Relaxed surfaces of NiGe2 (Cmce)

Miller indices refer to the conventional cell with roughly a = 10.8 Å, b = 5.7 Å, c = 5.7 Å. A slab's termination, or an adsorbate's site, needn't be the most stable one. Unless it was free, the lattice is the bulk crystal's, which may come from another functional.

A (110) slab (16 Ge and 8 Ni atoms), relaxed in RPBE:
24
Lattice="5.8492 0 0 0 6.2491 0 0 0 23.3348" pbc="T T F"
Ge 4.583 2.208 6.92
Ni 2.934 0.574 7.616
Ge 1.395 4.938 7.775
Ge 4.492 4.935 7.766
Ge 0.862 1.594 8.347
Ni 2.872 3.049 8.494
Ge 4.016 1.124 9.626
Ni 0.054 5.811 9.846
Ge 1.486 3.84 10.359
Ge 4.407 3.839 10.371
Ni 0.08 1.878 11.009
Ge 2.06 0.333 11.097
Ge 4.985 6.083 12.238
Ni 3.004 4.538 12.326
Ge 1.483 2.578 12.963
Ge 4.411 2.577 12.975
Ni 2.978 0.605 13.489
Ge 1.091 5.292 13.709
Ni 5.797 3.368 14.84
Ge 3.787 4.823 14.988
Ge 1.568 1.482 15.568
Ge 4.319 1.478 15.56
Ni 0.009 5.842 15.719
Ge 1.658 4.209 16.415

A (110) slab with OH added as an adsorbate (16 Ge, 1 H, 8 Ni and 1 O atoms), relaxed in RPBE with the first 14 atoms held:
26
Lattice="5.8492 0 0 0 6.2491 0 0 0 23.3348" pbc="T T F"
Ge 4.583 2.208 5.67
Ni 2.934 0.574 6.366
Ge 1.395 4.938 6.525
Ge 4.492 4.935 6.516
Ge 0.862 1.594 7.097
Ni 2.872 3.049 7.244
Ge 4.016 1.124 8.376
Ni 0.054 5.811 8.596
Ge 1.486 3.84 9.109
Ge 4.407 3.839 9.121
Ge 2.06 0.333 9.847
Ni 0.08 1.878 9.759
Ge 4.985 6.083 10.988
Ni 3.004 4.538 11.076
Ge 1.516 2.55 11.72
Ge 4.461 2.576 11.755
Ni 3.01 0.574 12.268
Ge 1.068 5.322 12.386
Ni 0.051 3.343 13.629
Ge 3.907 4.842 13.749
Ge 1.66 1.39 14.321
Ge 4.414 1.431 14.323
Ni 0.123 5.788 14.503
Ge 1.795 4.177 15.124
O 1.979 3.878 16.923
H 2.909 3.936 17.201

A (110) slab with OH added as an adsorbate (16 Ge, 1 H, 8 Ni and 1 O atoms), relaxed in RPBE with the first 14 atoms held:
26
Lattice="5.8492 0 0 0 6.2491 0 0 0 23.3348" pbc="T T F"
Ge 4.583 2.208 5.67
Ni 2.934 0.574 6.366
Ge 1.395 4.938 6.525
Ge 4.492 4.935 6.516
Ge 0.862 1.594 7.097
Ni 2.872 3.049 7.244
Ge 4.016 1.124 8.376
Ni 0.054 5.811 8.596
Ge 1.486 3.84 9.109
Ge 4.407 3.839 9.121
Ge 2.06 0.333 9.847
Ni 0.08 1.878 9.759
Ge 4.985 6.083 10.988
Ni 3.004 4.538 11.076
Ge 1.51 2.552 11.717
Ge 4.44 2.555 11.685
Ni 3.031 0.583 12.311
Ge 1.055 5.281 12.497
Ni 5.82 3.26 13.633
Ge 3.808 4.734 13.6
Ge 1.49 1.364 14.254
Ge 4.08 1.782 14.504
Ni 0.028 5.692 14.609
Ge 1.739 4.088 15.173
O 4.725 0.475 15.896
H 3.967 6.194 16.207
